Relaxed structures: P42/mnm ZnF2(110) on 4H SiC(10-10)

3 cells of ZnF2(110) on 2 of SiC(10-10), with [001] along [1-210]; the film is strained by +1.3% and −1.8% in the plane and +0.9% along its normal. The learned potential PET-MAD placed the film on the substrate, for up to three pairs of terminations. DFT then relaxed up to 6 Å on each side of the interface, with the rest of the substrate held and the rest of the film rigid, and the same atoms of each slab alone.

The interface (56 C, 72 F, 56 Si and 36 Zn atoms), relaxed in r2SCAN+rVV10:
220
Lattice="3.074 0 0 0 20.1256 0 0 0 51.2" pbc="T T F"
C 1.536 0.694 6.564
Si 1.536 2.399 6.626
C 1.536 10.757 6.564
Si 1.536 12.462 6.626
C 3.072 3.258 7.183
Si 3.072 9.985 7.174
C 3.072 13.321 7.183
Si 3.072 20.048 7.174
C 3.071 8.194 7.411
C 3.071 18.257 7.411
Si 3.072 5.066 7.48
Si 3.072 15.129 7.48
Si 1.535 7.62 8.145
Si 1.535 17.683 8.145
C 1.536 5.689 8.217
C 1.536 15.752 8.217
C 3.073 0.627 9.091
Si 0 2.467 9.126
C 3.073 10.69 9.091
Si 0 12.53 9.126
C 1.536 3.169 9.95
C 1.536 13.232 9.95
Si 1.536 0.002 9.962
Si 1.537 5.047 10.022
C 1.536 8.179 9.999
Si 1.536 10.065 9.962
Si 1.537 15.11 10.022
C 1.536 18.242 9.999
C 3.073 5.664 10.867
Si 0 7.579 10.86
C 3.073 15.727 10.867
Si 0 17.641 10.86
C 1.537 0.625 11.756
Si 1.537 2.516 11.756
C 1.537 10.687 11.756
Si 1.537 12.579 11.756
Si 0 0.001 12.643
C 0 3.147 12.643
Si 0 5.033 12.643
C 0 8.178 12.643
Si 0 10.064 12.643
C 0 13.21 12.643
Si 0 15.095 12.643
C 0 18.241 12.643
C 1.537 5.656 13.531
Si 1.537 7.548 13.531
C 1.537 15.719 13.531
Si 1.537 17.611 13.531
C 0 0.625 14.418
Si 0 2.516 14.418
C 0 10.687 14.418
Si 0 12.579 14.418
Si 1.537 0.001 15.305
C 1.537 3.147 15.305
Si 1.537 5.033 15.305
C 1.537 8.178 15.305
Si 1.537 10.064 15.305
C 1.537 13.21 15.305
Si 1.537 15.095 15.305
C 1.537 18.241 15.305
C 0 5.656 16.193
Si 0 7.548 16.193
C 0 15.719 16.193
Si 0 17.611 16.193
C 1.537 0.625 17.08
Si 1.537 2.516 17.08
C 1.537 10.687 17.08
Si 1.537 12.579 17.08
Si 0 0.001 17.967
C 0 3.147 17.967
Si 0 5.033 17.967
C 0 8.178 17.967
Si 0 10.064 17.967
C 0 13.21 17.967
Si 0 15.095 17.967
C 0 18.241 17.967
C 1.537 5.656 18.855
Si 1.537 7.548 18.855
C 1.537 15.719 18.855
Si 1.537 17.611 18.855
C 3.073 0.632 19.741
C 3.068 10.697 19.739
Si 3.063 12.596 19.748
Si 0.02 2.53 19.762
Si 1.532 0.015 20.619
C 1.535 8.185 20.607
Si 1.532 10.072 20.603
C 1.523 13.212 20.633
Si 1.524 15.098 20.636
C 1.531 18.251 20.628
C 1.566 3.145 20.659
Si 1.544 5.026 20.661
Si 3.072 7.522 21.456
C 3.059 15.722 21.52
Si 3.066 17.599 21.499
C 0.004 5.651 21.563
C 1.524 0.64 22.409
C 1.529 10.707 22.395
Si 1.514 12.624 22.435
Si 1.591 2.558 22.481
C 3.067 8.195 23.205
Si 3.067 10.038 23.165
Si 3.053 20.095 23.199
C 3.046 13.235 23.284
Si 3.046 15.101 23.328
C 3.062 18.249 23.283
C 0.073 3.174 23.355
Si 0.015 5.051 23.427
Si 1.531 7.535 24.007
Si 1.523 17.594 24.124
C 1.506 15.759 24.166
C 1.544 5.74 24.28
F 2.956 0.431 24.75
F 0.005 10.511 24.745
Zn 2.935 12.631 25.161
Zn 0.629 2.739 25.254
F 1.535 8.443 25.388
F 1.533 18.147 25.648
Zn 1.353 15.22 26.051
F 2.183 3.551 26.27
F 1.403 12.52 26.286
Zn 1.561 5.625 26.353
F 1.217 1.248 26.569
F 3 7.042 26.845
F 2.893 14.623 26.97
Zn 0.496 8.927 27.102
F 2.066 10.046 27.276
Zn 2.703 0.522 27.653
F 1.083 5.166 28.14
F 1.104 19.434 28.195
F 0.59 1.89 28.89
F 0.808 8.579 29.018
F 1.005 15.633 28.95
F 2.426 13.355 30.031
Zn 0.85 5.388 30.084
F 2.401 10.808 30.116
Zn 2.504 15.542 30.118
F 2.466 17.628 30.145
F 2.392 6.688 30.247
Zn 0.918 18.875 30.223
F 2.427 0.09 30.283
Zn 2.296 2.13 30.282
F 2.392 4.077 30.274
Zn 2.357 8.689 30.279
Zn 0.879 12.115 30.258
F 0.836 2.08 31.541
F 0.836 8.788 31.541
F 0.836 15.497 31.541
F 0.836 5.43 32.243
F 0.836 12.139 32.243
F 0.836 18.847 32.243
F 2.374 0.756 33.561
Zn 0.836 2.078 33.562
F 2.372 3.399 33.563
Zn 2.373 5.432 33.562
F 2.374 7.465 33.561
Zn 0.836 8.787 33.562
F 2.372 10.108 33.563
Zn 2.373 12.141 33.562
F 2.374 14.174 33.561
Zn 0.836 15.495 33.562
F 2.372 16.816 33.563
Zn 2.373 18.849 33.562
F 0.836 5.434 34.881
F 0.836 12.143 34.881
F 0.836 18.851 34.881
F 0.836 2.076 35.583
F 0.836 8.784 35.583
F 0.836 15.493 35.583
F 2.372 0.045 36.903
Zn 2.373 2.078 36.902
F 2.374 4.111 36.901
Zn 0.836 5.432 36.902
F 2.372 6.754 36.903
Zn 2.373 8.786 36.902
F 2.374 10.819 36.901
Zn 0.836 12.141 36.902
F 2.372 13.462 36.903
Zn 2.373 15.495 36.902
F 2.374 17.528 36.901
Zn 0.836 18.849 36.902
F 0.836 2.08 38.221
F 0.836 8.788 38.221
F 0.836 15.497 38.221
F 0.836 5.43 38.923
F 0.836 12.139 38.923
F 0.836 18.847 38.923
F 2.376 0.747 40.233
F 2.375 3.405 40.234
Zn 2.375 5.43 40.203
F 2.376 7.456 40.233
F 2.375 10.114 40.234
Zn 2.375 12.139 40.203
F 2.376 14.164 40.233
F 2.375 16.822 40.234
Zn 2.375 18.847 40.203
Zn 0.838 2.077 40.279
Zn 0.838 8.785 40.279
Zn 0.838 15.494 40.279
F 0.837 5.433 41.527
F 0.837 12.141 41.527
F 0.837 18.85 41.527
F 0.836 2.08 42.287
F 0.836 8.789 42.287
F 0.836 15.497 42.287
Zn 0.84 5.434 43.5
Zn 0.84 12.143 43.5
Zn 0.84 18.851 43.5
Zn 2.374 2.079 43.723
F 2.377 4.19 43.708
F 2.376 6.678 43.706
Zn 2.374 8.787 43.723
F 2.377 10.899 43.708
F 2.376 13.386 43.706
Zn 2.374 15.495 43.723
F 2.377 17.607 43.708
F 2.376 20.095 43.706
F 0.837 2.082 44.882
F 0.837 8.791 44.882
F 0.837 15.499 44.882

The strained slab of P42/mnm ZnF2(110) alone (72 F and 36 Zn atoms), relaxed in r2SCAN+rVV10:
108
Lattice="3.074 0 0 0 20.1256 0 0 0 33.6" pbc="T T F"
F 0.8 5.456 7.158
F 0.8 12.165 7.158
F 0.8 18.873 7.157
F 2.337 0.86 8.322
F 2.337 3.353 8.338
Zn 2.337 5.46 8.311
F 2.337 7.569 8.323
F 2.337 10.061 8.338
Zn 2.337 12.169 8.311
F 2.337 14.278 8.323
F 2.337 16.77 8.338
Zn 2.337 18.878 8.31
Zn 0.799 2.105 8.544
Zn 0.799 8.814 8.544
Zn 0.8 15.522 8.544
F 0.799 5.465 9.747
F 0.799 12.172 9.747
F 0.799 18.881 9.747
F 0.799 2.095 10.506
F 0.798 8.805 10.506
F 0.799 15.513 10.506
F 2.336 0.077 11.799
Zn 2.335 2.099 11.833
F 2.335 4.122 11.79
Zn 0.798 5.454 11.752
F 2.335 6.785 11.799
Zn 2.335 8.808 11.833
F 2.336 10.831 11.789
Zn 0.799 12.163 11.752
F 2.336 13.494 11.799
Zn 2.335 15.516 11.833
F 2.336 17.539 11.789
Zn 0.799 18.872 11.751
F 0.798 2.101 13.108
F 0.798 8.81 13.108
F 0.798 15.518 13.108
F 0.799 5.451 13.811
F 0.799 12.16 13.811
F 0.799 18.869 13.811
F 2.336 0.778 15.129
Zn 0.799 2.099 15.13
F 2.335 3.421 15.131
Zn 2.335 5.453 15.13
F 2.336 7.486 15.129
Zn 0.799 8.808 15.13
F 2.335 10.129 15.131
Zn 2.335 12.162 15.13
F 2.336 14.195 15.129
Zn 0.799 15.516 15.13
F 2.335 16.838 15.131
Zn 2.335 18.87 15.13
F 0.798 5.455 16.448
F 0.798 12.164 16.448
F 0.798 18.872 16.448
F 0.799 2.097 17.151
F 0.799 8.806 17.151
F 0.799 15.514 17.151
F 2.335 0.066 18.471
Zn 2.335 2.099 18.47
F 2.336 4.132 18.469
Zn 0.799 5.454 18.47
F 2.335 6.775 18.471
Zn 2.335 8.808 18.47
F 2.336 10.841 18.469
Zn 0.799 12.162 18.47
F 2.335 13.483 18.471
Zn 2.335 15.516 18.47
F 2.336 17.549 18.469
Zn 0.799 18.871 18.47
F 0.798 2.101 19.788
F 0.798 8.81 19.788
F 0.798 15.518 19.788
F 0.799 5.451 20.491
F 0.799 12.16 20.491
F 0.799 18.869 20.491
F 2.338 0.769 21.8
Zn 0.8 2.098 21.847
F 2.337 3.427 21.802
Zn 2.337 5.451 21.77
F 2.338 7.477 21.8
Zn 0.8 8.806 21.847
F 2.337 10.135 21.802
Zn 2.337 12.16 21.77
F 2.338 14.186 21.8
Zn 0.8 15.515 21.847
F 2.337 16.844 21.802
Zn 2.337 18.869 21.77
F 0.799 5.454 23.095
F 0.799 12.163 23.095
F 0.799 18.871 23.095
F 0.798 2.102 23.855
F 0.798 8.81 23.855
F 0.798 15.519 23.855
Zn 0.802 5.455 25.068
Zn 0.802 12.164 25.068
Zn 0.802 18.872 25.068
Zn 2.337 2.1 25.291
F 2.339 4.212 25.276
F 2.338 6.699 25.273
Zn 2.337 8.808 25.291
F 2.339 10.92 25.276
F 2.338 13.408 25.273
Zn 2.337 15.517 25.291
F 2.339 17.629 25.276
F 2.338 20.116 25.273
F 0.799 2.104 26.449
F 0.799 8.812 26.449
F 0.799 15.521 26.449
